Relaxed structures from a DFT study of these cases:
- a Si dangling bond (backed by three N) with B in place of the Si near the interface of SiO2 on Si3N4
- a Si dangling bond (backed by three N) near the interface of SiO2 on Si3N4

They can include metastable forms and reference structures, such as a clean host or a free molecule. Learned potentials proposed many of the starting structures, and made any amorphous part.

A periodic cell (BH10N81O75Si96), relaxed in r2SCAN:
263
Lattice="11.3 0 0 0 11.3 0 0.0291 0.0511 25.4063" pbc="T T T"
O 6.31 10.15 0.136
Si 6.863 8.624 0.262
Si 3.204 9.736 0.329
O 10.504 10.566 0.32
O 8.987 5.892 0.357
N 1.816 6.475 0.368
N 10.717 7.847 0.42
Si 9.638 2.237 0.675
O 4.98 5.939 0.81
N 4.19 8.385 0.847
O 11.09 2.926 0.94
N 1.668 9.262 0.894
Si 1.162 1.995 1.044
Si 6.107 4.812 1.083
N 3.769 11.159 1.092
N 8.306 3.09 1.258
Si 3.467 3.827 1.339
Si 5.508 10.936 1.262
Si 10.011 6.593 1.397
N 6.256 1.069 1.581
O 2.566 2.515 1.65
N 5.081 3.526 1.729
N 9.263 0.856 1.819
N 6.619 7.97 1.855
Si 10.624 11.107 1.88
Si 7.773 1.593 2.05
N 11.209 5.474 1.957
Si 1.532 6.122 1.989
N 0.69 0.856 2.204
N 2.715 4.944 2.369
N 7.11 5.281 2.421
Si 5.04 8.458 2.412
Si 1.309 9.162 2.596
Si 5.519 2.171 2.717
Si 8.041 3.887 2.77
N 5.244 10.105 2.792
N 9.148 7.095 2.885
N 10.989 9.763 2.869
Si 3.78 11.037 2.891
Si 7.39 6.92 2.967
H 10.278 9.046 2.98
N 1.453 7.515 3.101
N 7.081 2.545 3.391
Si 10.99 4.558 3.4
N 2.434 10.14 3.514
N 4.318 1.289 3.65
N 0.911 3.394 3.74
N 9.497 3.794 3.693
H 3.462 7.272 3.667
Si 0.736 1.669 3.815
N 4.402 7.625 3.789
Si 2.405 4.246 3.904
H 9.738 1.815 4.07
N 10.491 1.259 4.444
Si 9.665 6.663 4.501
N 11.131 5.887 4.571
N 6.834 7.392 4.61
N 2.405 5.679 4.769
Si 1.251 6.884 4.787
N 1.974 1.105 4.89
Si 3.521 1.838 5.14
H 7.438 2.42 5.134
N 3.465 3.529 5.078
N 8.415 5.511 5.067
Si 1.962 10.661 5.088
Si 5.255 7.357 5.248
Si 9.038 3.984 5.405
N 0.387 10.397 5.665
Si 10.344 0.274 5.764
N 9.315 7.709 5.849
N 8.071 2.669 5.91
Si 7.814 6.802 5.914
Si 3.324 5.055 5.998
N 4.864 5.8 6.085
N 1.455 7.717 6.204
H 10.858 4.969 6.308
N 3.121 10.294 6.335
N 9.003 10.623 6.266
N 10.176 4.278 6.607
N 5.334 8.488 6.678
N 3.995 1.421 6.79
Si 9.41 9.023 6.889
B 3.395 0.141 7.257
N 10.831 0.825 7.305
N 2.352 5.273 7.43
Si 5.809 5.256 7.433
N 7.083 6.488 7.426
Si 3.895 9.116 7.35
Si 0.448 10.614 7.354
Si 7.453 2.424 7.475
N 6.016 3.477 7.586
Si 1.848 6.952 7.632
Si 8.067 10.838 7.723
N 6.8 0.751 7.768
N 7.892 9.091 7.839
Si 6.53 8.087 7.939
Si 4.606 2.513 8.048
N 10.827 9.311 7.976
N 1.803 0.271 8.106
N 0.613 3.199 8.24
Si 10.252 3.807 8.203
N 3.253 7.792 8.294
Si 0.585 1.542 8.38
N 8.925 2.699 8.453
N 4.119 10.651 8.508
Si 1.977 4.136 8.628
N 3.267 3.13 8.909
N 4.953 5.525 8.869
Si 5.638 0.24 9.017
N 0.681 6.987 8.992
N 8.89 11.203 9.179
Si 0.242 8.595 9.327
Si 4.326 7.004 9.425
N 10.24 4.876 9.548
N 5.685 8.112 9.492
Si 2.571 10.944 9.537
Si 9.426 1.486 9.568
N 4.995 1.674 9.572
H 5.306 4.973 9.642
N 11.136 1.264 9.939
N 1.661 9.572 9.905
H 9.343 4.994 9.998
N 1.694 4.806 10.196
Si 0.269 5.76 10.191
N 6.44 10.629 10.204
Si 3.577 2.28 10.399
Si 8.011 11.221 10.635
N 2.433 0.974 10.707
Si 5.882 9.137 10.85
N 10.878 8.692 10.909
N 8.443 1.62 10.958
N 3.86 6.497 11.019
H 8.783 7.033 11.07
Si 2.934 5.014 11.344
Si 0.633 0.864 11.387
Si 1.138 9.21 11.503
N 3.706 3.465 11.691
N 11.165 6.249 11.843
Si 9.966 7.532 11.786
O 7.048 8.761 11.938
N 4.461 9.189 11.893
N 8.678 10.786 12.192
Si 3.759 7.645 12.303
N 0.927 10.684 12.297
N 2.03 8.013 12.402
Si 9.068 1.19 12.47
N 10.774 1.609 12.588
O 2.251 5.412 12.781
O 5.613 4.758 12.921
Si 1.154 6.6 12.936
Si 7.438 9.966 12.999
N 6.08 11.086 13.01
Si 4.538 3.551 13.25
N 9.616 8.174 13.334
Si 4.605 10.262 13.304
H 10.2 8.98 13.535
O 3.252 11.139 13.523
O 5.417 2.261 13.599
O 8.042 1.647 13.669
N 4.656 7.069 13.74
Si 1.692 10.759 13.817
Si 6.012 5.98 13.908
O 7.457 6.777 13.9
Si 6.508 1.157 13.954
Si 0.108 1.905 14.131
O 1.206 3.082 14.166
O 0.842 6.876 14.518
Si 8.413 7.968 14.532
O 0.895 0.577 14.633
O 3.605 3.758 14.607
N 7.575 9.474 14.648
O 1.511 9.429 14.685
N 4.85 9.562 14.886
O 10.258 2.222 15.198
Si 4.52 7.933 15.235
O 6.193 5.171 15.314
Si 2.25 3.299 15.406
O 6.386 0.543 15.466
Si 1.53 8.019 15.463
Si 6.283 10.205 15.636
O 3.055 7.636 15.83
O 9.112 7.798 15.977
O 2.429 1.879 16.228
O 5.643 7.416 16.315
O 1.521 4.368 16.44
Si 6.335 5.981 16.706
Si 10.237 2.018 16.798
O 10.505 5.807 16.808
O 0.817 8.238 16.887
O 8.743 1.572 17.145
Si 9.307 6.802 17.235
O 6.149 9.969 17.243
O 0.082 0.984 17.255
O 7.831 6.105 17.322
Si 1.689 0.91 17.362
Si 0.211 4.683 17.396
O 1.959 10.585 17.471
O 10.576 3.385 17.554
O 5.473 5.148 17.746
Si 1.209 9.265 18.099
O 4.686 2.807 18.361
Si 7.974 1.798 18.542
O 7.28 3.264 18.598
Si 5.83 10.781 18.621
O 6.833 0.713 18.696
O 2.26 1.591 18.72
Si 5.802 3.925 18.738
O 9.675 7.508 18.661
O 11.079 9.716 18.723
O 4.374 0.175 18.753
O 0.6 5.131 18.885
Si 3.827 1.661 19.123
O 2.086 8.422 19.199
Si 9.979 8.85 19.546
O 9.062 1.486 19.688
O 8.554 9.569 19.777
O 6.029 9.848 19.935
O 5.729 4.635 20.181
O 3.825 6.576 20.202
Si 0.733 4.989 20.491
Si 2.497 7.486 20.483
O 3.925 2.131 20.663
O 1.835 3.824 20.706
O 1.305 6.456 20.931
Si 7.365 9.846 20.862
O 10.617 8.747 21.046
Si 4.825 5.629 21.085
Si 8.973 0.991 21.23
O 10.645 4.558 21.27
Si 3.125 3.258 21.504
O 7.663 11.335 21.484
O 10.239 0.06 21.604
O 2.877 8.466 21.728
O 8.956 2.415 22.006
O 3.977 4.56 21.967
O 5.774 6.556 21.981
O 7.258 8.723 22.024
Si 10.834 9.955 22.142
Si 10.032 3.56 22.443
O 1.11 10.263 22.387
O 2.65 2.466 22.803
Si 6.793 7.413 22.89
O 11.277 2.692 22.976
Si 2.183 9.204 22.98
O 8.074 6.489 23.276
O 10.108 9.45 23.491
Si 1.395 2.94 23.674
O 9.309 4.327 23.677
O 1.443 4.621 23.753
O 1.271 8.138 23.802
O 3.67 6.556 24.014
O 3.215 9.823 24.08
Si 8.31 5.359 24.431
N 6.097 7.79 24.41
Si 2.536 5.507 24.591
H 9.559 1.799 24.71
O 1.486 1.861 24.884
O 6.893 4.771 25.012
Si 9.954 9.247 25.085
O 3.349 4.24 25.194
Si 4.685 7.181 25.157
Si 1.077 7.981 25.398
O 8.437 8.866 25.368

A periodic cell (BH10N81O75Si96), relaxed in r2SCAN:
263
Lattice="11.3 0 0 0 11.3 0 0.0291 0.0511 25.4063" pbc="T T T"
O 6.325 10.145 0.14
Si 6.891 8.622 0.242
Si 3.233 9.736 0.316
O 10.532 10.574 0.318
O 9.031 5.89 0.37
N 1.828 6.469 0.36
N 10.743 7.858 0.431
Si 9.663 2.248 0.678
O 5.009 5.928 0.795
N 4.211 8.371 0.813
O 11.115 2.942 0.936
N 1.7 9.268 0.894
Si 1.183 2.007 1.051
Si 6.142 4.806 1.084
N 3.797 11.147 1.106
N 8.334 3.096 1.277
Si 3.5 3.825 1.335
Si 5.533 10.913 1.286
Si 10.037 6.61 1.415
N 6.288 1.043 1.616
O 2.583 2.528 1.672
N 5.112 3.515 1.73
N 9.287 0.861 1.813
N 6.65 7.961 1.827
Si 10.646 11.116 1.879
N 11.237 5.506 2.011
Si 1.562 6.125 1.982
Si 7.802 1.596 2.063
N 0.705 0.871 2.21
N 2.749 4.949 2.364
N 7.136 5.284 2.426
Si 5.055 8.416 2.373
Si 1.339 9.19 2.595
Si 5.545 2.159 2.731
Si 8.07 3.897 2.786
N 5.242 10.054 2.805
N 9.176 7.107 2.902
N 11.011 9.767 2.862
Si 3.793 11.013 2.908
Si 7.417 6.926 2.956
H 10.302 9.047 2.959
N 1.513 7.539 3.085
N 7.109 2.551 3.401
Si 11.016 4.618 3.466
H 3.651 6.885 3.474
N 2.428 10.164 3.551
N 4.339 1.266 3.652
N 9.522 3.847 3.728
N 4.421 7.499 3.691
Si 0.727 1.688 3.822
N 0.907 3.418 3.755
Si 2.42 4.22 3.885
H 9.74 1.855 4.074
N 10.479 1.268 4.428
Si 9.683 6.715 4.54
N 6.841 7.383 4.584
N 11.194 6.006 4.656
Si 1.388 6.932 4.74
N 2.435 5.654 4.754
N 1.967 1.141 4.9
Si 3.543 1.811 5.139
N 3.46 3.494 5.063
N 8.45 5.547 5.1
Si 1.93 10.726 5.127
H 7.441 2.444 5.156
Si 5.254 7.246 5.169
Si 9.038 4.011 5.44
N 0.354 10.408 5.684
Si 10.29 0.297 5.76
N 8.071 2.696 5.931
Si 7.798 6.832 5.921
N 9.284 7.759 5.859
Si 3.326 4.992 5.99
N 4.868 5.706 6.038
N 1.928 7.754 6.208
N 8.932 10.658 6.25
N 3.126 10.288 6.338
H 10.856 4.991 6.369
N 5.114 8.356 6.544
N 10.171 4.295 6.644
N 4.092 1.367 6.754
Si 3.424 8.637 6.856
Si 9.301 9.069 6.894
B 3.743 11.313 7.191
N 10.711 0.86 7.298
N 2.289 5.191 7.391
Si 5.794 5.258 7.429
N 7.01 6.542 7.399
Si 0.333 10.646 7.387
Si 7.435 2.454 7.498
N 6.012 3.501 7.581
Si 1.867 6.831 7.735
N 7.72 9.15 7.75
Si 7.98 10.887 7.716
N 6.755 0.815 7.803
Si 6.35 8.138 7.854
N 10.747 9.29 7.96
Si 4.634 2.508 8.069
N 1.582 0.217 8.184
Si 10.218 3.803 8.239
N 0.559 3.169 8.274
N 3.207 7.711 8.337
Si 0.484 1.508 8.415
N 8.88 2.724 8.491
Si 1.938 4.068 8.629
N 4.107 10.86 8.584
N 3.239 3.076 8.87
N 4.921 5.519 8.86
N 0.604 6.957 8.934
Si 5.597 0.322 9.107
N 8.829 11.201 9.178
Si 0.225 8.598 9.304
Si 4.317 6.999 9.448
N 5.631 8.132 9.463
Si 2.553 10.956 9.46
Si 9.355 1.491 9.597
H 5.269 4.942 9.618
N 10.199 4.874 9.577
N 5.077 1.812 9.662
N 1.67 9.534 9.881
N 11.043 1.288 9.979
H 9.338 4.897 10.104
N 1.689 4.819 10.17
Si 0.237 5.742 10.195
N 6.399 10.65 10.237
Si 3.559 2.278 10.403
N 2.39 0.986 10.685
Si 7.975 11.207 10.653
Si 5.841 9.144 10.83
N 10.874 8.674 10.889
N 8.381 1.605 10.987
N 3.852 6.487 11.034
H 8.766 7.032 11.056
Si 2.914 5.013 11.347
Si 0.611 0.864 11.378
Si 1.141 9.204 11.476
N 3.672 3.469 11.694
N 11.149 6.245 11.836
Si 9.949 7.531 11.77
O 7.015 8.753 11.916
N 4.439 9.18 11.901
N 8.66 10.764 12.198
Si 3.744 7.638 12.311
N 0.909 10.672 12.281
N 2.013 8.005 12.404
Si 9.044 1.171 12.485
N 10.746 1.595 12.601
O 2.219 5.405 12.778
O 5.603 4.746 12.919
Si 1.133 6.601 12.936
Si 7.41 9.945 12.992
N 6.059 11.071 13.023
Si 4.523 3.543 13.242
N 9.603 8.17 13.32
Si 4.582 10.251 13.309
H 10.175 8.989 13.511
O 3.229 11.128 13.526
O 5.4 2.25 13.595
O 8.027 1.623 13.694
N 4.644 7.056 13.745
Si 1.667 10.746 13.805
Si 6.002 5.969 13.904
O 7.449 6.764 13.888
Si 6.487 1.144 13.962
Si 0.093 1.893 14.133
O 1.201 3.063 14.158
O 0.817 6.866 14.518
Si 8.404 7.955 14.52
O 0.875 0.56 14.632
O 3.595 3.754 14.604
N 7.554 9.453 14.642
O 1.488 9.419 14.681
N 4.828 9.55 14.894
O 10.26 2.23 15.213
Si 4.503 7.92 15.237
O 6.19 5.166 15.313
Si 2.241 3.285 15.398
O 6.362 0.53 15.475
Si 1.512 8.01 15.458
Si 6.266 10.189 15.633
O 3.035 7.621 15.825
O 9.111 7.778 15.962
O 2.428 1.866 16.221
O 5.623 7.406 16.323
O 1.507 4.348 16.437
Si 6.326 5.976 16.704
Si 10.242 2.005 16.808
O 10.492 5.786 16.817
O 0.811 8.226 16.89
O 8.751 1.544 17.152
Si 9.3 6.794 17.23
O 6.152 9.953 17.244
O 0.087 0.969 17.259
O 7.819 6.108 17.327
Si 1.695 0.896 17.355
Si 0.205 4.666 17.4
O 1.97 10.571 17.465
O 10.575 3.367 17.581
O 5.469 5.133 17.743
Si 1.221 9.253 18.095
O 4.693 2.788 18.355
Si 7.977 1.784 18.541
O 7.285 3.251 18.582
Si 5.836 10.765 18.62
O 6.837 0.698 18.706
O 2.268 1.575 18.715
Si 5.807 3.909 18.727
O 9.674 7.509 18.651
O 11.097 9.711 18.729
O 4.379 0.156 18.756
O 0.609 5.124 18.885
Si 3.833 1.643 19.117
O 2.102 8.409 19.195
Si 9.988 8.846 19.538
O 9.061 1.489 19.697
O 8.569 9.579 19.767
O 6.04 9.835 19.939
O 5.742 4.614 20.174
O 3.85 6.57 20.205
Si 0.75 4.98 20.489
Si 2.518 7.477 20.479
O 3.935 2.116 20.659
O 1.852 3.814 20.706
O 1.328 6.445 20.931
Si 7.382 9.84 20.856
O 10.619 8.739 21.043
Si 4.848 5.614 21.079
Si 8.982 0.987 21.234
O 10.666 4.548 21.278
Si 3.143 3.247 21.498
O 7.676 11.325 21.492
O 10.252 0.057 21.6
O 2.898 8.458 21.725
O 8.975 2.406 22.021
O 3.996 4.548 21.964
O 5.812 6.528 21.976
O 7.29 8.706 22.01
Si 10.851 9.951 22.13
Si 10.056 3.549 22.448
O 1.129 10.258 22.368
O 2.673 2.458 22.803
Si 6.829 7.398 22.876
O 11.299 2.676 22.983
Si 2.204 9.207 22.97
O 8.113 6.485 23.282
O 10.142 9.448 23.489
Si 1.419 2.93 23.674
O 9.347 4.321 23.689
O 1.463 4.613 23.753
O 1.298 8.144 23.805
O 3.691 6.542 24.002
O 3.233 9.837 24.069
Si 8.352 5.359 24.439
N 6.127 7.785 24.391
Si 2.555 5.499 24.584
H 9.575 1.813 24.713
O 1.521 1.865 24.895
O 6.935 4.769 25.019
Si 4.717 7.168 25.132
Si 9.983 9.256 25.082
O 3.371 4.234 25.192
Si 1.102 7.988 25.399
O 8.464 8.875 25.351

A periodic cell (BH10N81O75Si96, charge -1, net moment 1 μB), relaxed in r2SCAN:
263
Lattice="11.3 0 0 0 11.3 0 0.0291 0.0511 25.4063" pbc="T T T"
Si 1.072 7.912 -0.002
O 6.325 10.108 0.131
Si 6.895 8.589 0.239
Si 3.24 9.697 0.324
O 10.546 10.547 0.315
O 9.03 5.88 0.368
N 1.82 6.443 0.357
N 10.742 7.833 0.427
Si 9.67 2.217 0.679
O 5.021 5.889 0.782
N 4.216 8.329 0.803
O 11.124 2.913 0.915
N 1.708 9.23 0.906
Si 1.194 1.981 1.046
Si 6.153 4.77 1.089
N 3.806 11.105 1.106
N 8.346 3.069 1.282
Si 3.505 3.809 1.35
Si 5.542 10.876 1.287
Si 10.039 6.589 1.424
N 6.301 1.008 1.604
O 2.589 2.508 1.666
N 5.119 3.48 1.723
N 9.296 0.828 1.803
N 6.66 7.917 1.813
Si 10.662 11.088 1.882
N 11.234 5.482 2.012
Si 1.56 6.101 1.987
Si 7.81 1.565 2.064
N 0.716 0.845 2.198
N 2.754 4.944 2.366
N 7.145 5.254 2.428
Si 5.063 8.365 2.367
Si 1.352 9.142 2.617
Si 5.548 2.118 2.727
Si 8.076 3.866 2.796
N 5.254 10.001 2.793
N 9.183 7.095 2.903
N 11.025 9.735 2.861
Si 3.806 10.958 2.91
Si 7.425 6.899 2.967
H 10.307 9.028 2.981
N 1.536 7.49 3.104
N 7.114 2.515 3.397
Si 11.024 4.603 3.482
H 3.691 6.793 3.454
N 4.365 1.188 3.63
N 2.437 10.125 3.56
N 0.918 3.406 3.745
N 9.523 3.837 3.741
N 4.426 7.449 3.675
Si 0.738 1.679 3.812
Si 2.447 4.21 3.892
H 9.766 1.897 4.094
N 10.483 1.258 4.406
Si 9.7 6.714 4.549
N 6.84 7.387 4.576
N 11.207 5.988 4.657
N 2.469 5.573 4.85
Si 1.44 6.863 4.774
N 1.976 1.121 4.869
N 3.555 3.437 4.914
Si 3.562 1.776 5.093
N 8.453 5.559 5.093
Si 1.928 10.714 5.13
H 7.466 2.416 5.172
Si 5.248 7.212 5.169
Si 9.031 4.022 5.454
N 0.348 10.421 5.686
Si 10.285 0.313 5.758
N 8.095 2.685 5.937
Si 7.799 6.846 5.918
N 9.291 7.772 5.854
N 4.896 5.693 6.02
Si 3.41 4.805 6.095
N 1.923 7.762 6.205
N 8.93 10.674 6.248
N 3.118 10.295 6.347
H 10.838 5.019 6.399
N 5.102 8.352 6.53
N 4.08 1.383 6.722
N 10.144 4.331 6.669
Si 3.415 8.636 6.851
Si 9.298 9.087 6.891
B 3.738 0.042 7.187
N 10.706 0.883 7.293
N 2.228 5.211 7.425
Si 5.804 5.263 7.42
N 7.018 6.57 7.399
Si 0.33 10.671 7.387
Si 7.437 2.47 7.51
N 6.082 3.542 7.608
Si 1.852 6.84 7.738
N 7.714 9.17 7.745
Si 7.971 10.907 7.714
N 6.76 0.835 7.785
Si 6.342 8.155 7.839
Si 4.521 2.703 7.945
N 10.74 9.319 7.964
N 1.569 0.245 8.191
N 0.507 3.197 8.309
Si 10.187 3.834 8.263
N 3.192 7.729 8.341
Si 0.47 1.535 8.419
N 8.881 2.734 8.507
N 4.098 10.908 8.583
Si 1.88 4.105 8.661
N 3.139 3.076 8.913
N 4.935 5.544 8.862
N 0.59 6.995 8.953
Si 5.572 0.424 9.075
N 8.814 11.218 9.186
Si 0.218 8.632 9.308
Si 4.31 7.015 9.438
N 5.615 8.168 9.453
Si 2.553 10.988 9.46
Si 9.353 1.504 9.604
N 5.057 1.915 9.604
N 10.161 4.925 9.59
H 5.291 4.969 9.618
N 1.665 9.565 9.889
N 11.037 1.29 9.988
H 9.295 4.956 10.108
N 1.639 4.846 10.212
Si 0.206 5.785 10.205
N 6.354 10.723 10.232
Si 3.557 2.299 10.39
Si 7.94 11.246 10.647
N 2.394 0.988 10.71
Si 5.812 9.201 10.802
N 10.865 8.714 10.895
N 8.373 1.635 10.992
N 3.834 6.507 11.031
H 8.75 7.083 11.062
Si 0.62 0.877 11.376
Si 2.888 5.032 11.354
Si 1.135 9.231 11.478
N 3.65 3.49 11.707
Si 9.937 7.576 11.772
N 11.122 6.284 11.853
O 6.985 8.795 11.896
N 4.418 9.21 11.9
N 8.634 10.79 12.194
Si 3.731 7.662 12.3
N 0.895 10.69 12.299
N 2.002 8.033 12.417
Si 9.033 1.189 12.483
N 10.736 1.608 12.607
O 2.207 5.437 12.795
O 5.599 4.766 12.917
Si 1.116 6.629 12.939
Si 7.386 9.972 12.98
N 6.038 11.097 13.036
Si 4.51 3.566 13.235
N 9.593 8.216 13.324
Si 4.561 10.273 13.307
H 10.142 9.052 13.498
O 5.392 2.281 13.613
O 3.214 11.151 13.552
O 8.019 1.639 13.702
N 4.641 7.079 13.741
Si 1.651 10.764 13.816
Si 5.997 5.994 13.891
O 7.445 6.791 13.879
Si 6.476 1.169 13.967
Si 0.082 1.908 14.132
O 1.194 3.075 14.16
O 0.797 6.888 14.525
Si 8.393 7.986 14.513
O 0.859 0.577 14.649
O 3.589 3.779 14.611
N 7.537 9.477 14.636
O 1.474 9.443 14.704
N 4.812 9.569 14.898
O 10.255 2.253 15.221
Si 4.493 7.936 15.232
O 6.195 5.191 15.302
Si 2.236 3.3 15.393
O 6.351 0.553 15.484
Si 1.502 8.025 15.459
Si 6.253 10.21 15.624
O 3.026 7.633 15.822
O 9.094 7.795 15.961
O 2.428 1.881 16.223
O 5.605 7.418 16.329
O 1.492 4.353 16.441
Si 6.317 5.991 16.696
Si 10.238 2.015 16.811
O 10.477 5.793 16.815
O 0.808 8.23 16.899
O 8.752 1.537 17.158
Si 9.287 6.807 17.223
O 6.156 9.962 17.24
Si 1.694 0.905 17.349
O 0.087 0.985 17.268
O 7.807 6.124 17.332
Si 0.191 4.674 17.4
O 1.966 10.58 17.468
O 10.557 3.377 17.592
O 5.467 5.129 17.728
Si 1.22 9.26 18.097
O 4.699 2.781 18.342
Si 7.979 1.781 18.545
O 7.289 3.249 18.578
O 9.671 7.517 18.646
Si 5.839 10.763 18.618
O 6.834 0.701 18.718
O 2.272 1.577 18.712
Si 5.809 3.907 18.712
O 11.097 9.719 18.734
O 4.38 0.151 18.756
O 0.597 5.132 18.885
Si 3.838 1.642 19.109
O 2.1 8.415 19.2
Si 9.988 8.848 19.537
O 9.06 1.483 19.702
O 8.57 9.582 19.766
O 6.042 9.831 19.937
O 5.738 4.612 20.158
O 3.846 6.566 20.197
Si 0.75 4.975 20.486
Si 2.516 7.474 20.479
O 3.944 2.118 20.648
O 1.857 3.811 20.69
O 1.327 6.44 20.93
Si 7.383 9.832 20.858
O 10.618 8.729 21.04
Si 4.847 5.609 21.069
Si 8.985 0.976 21.239
O 10.672 4.534 21.278
Si 3.144 3.242 21.489
O 7.677 11.315 21.497
O 10.254 0.043 21.6
O 2.899 8.446 21.729
O 8.98 2.395 22.025
O 3.998 4.542 21.953
O 5.817 6.522 21.958
O 7.297 8.69 22.004
Si 10.853 9.937 22.134
O 1.131 10.241 22.367
Si 10.067 3.534 22.454
O 2.676 2.444 22.787
Si 6.836 7.377 22.872
O 11.311 2.656 22.974
Si 2.202 9.189 22.979
O 8.115 6.455 23.27
O 10.143 9.431 23.487
Si 1.429 2.91 23.674
O 9.363 4.309 23.692
O 1.47 4.592 23.742
O 1.294 8.128 23.807
O 3.691 6.511 23.998
O 3.233 9.815 24.073
Si 8.357 5.339 24.443
N 6.131 7.755 24.382
Si 2.555 5.475 24.592
H 9.57 1.792 24.71
O 1.537 1.84 24.886
O 6.946 4.737 25.016
Si 4.725 7.132 25.127
Si 9.987 9.232 25.084
O 3.364 4.209 25.201
O 8.464 8.853 25.331
